Relaxed crystal structures

TaV5C6 (C2/m), relaxed in PBEsol:
{"group": "C2/m", "cell": {"a": 5.125, "b": 8.876, "c": 5.12, "beta": 109.51}, "sites": [["Ta", "2a", 0, 0, 0], ["V", "2d", 0, 0.5, 0.5], ["V", "4g", 0, 0.3334, 0], ["V", "4h", 0, 0.168, 0.5], ["C", "4i", 0.2571, 0, 0.7463], ["C", "8j", 0.2439, 0.3296, 0.7436]]}
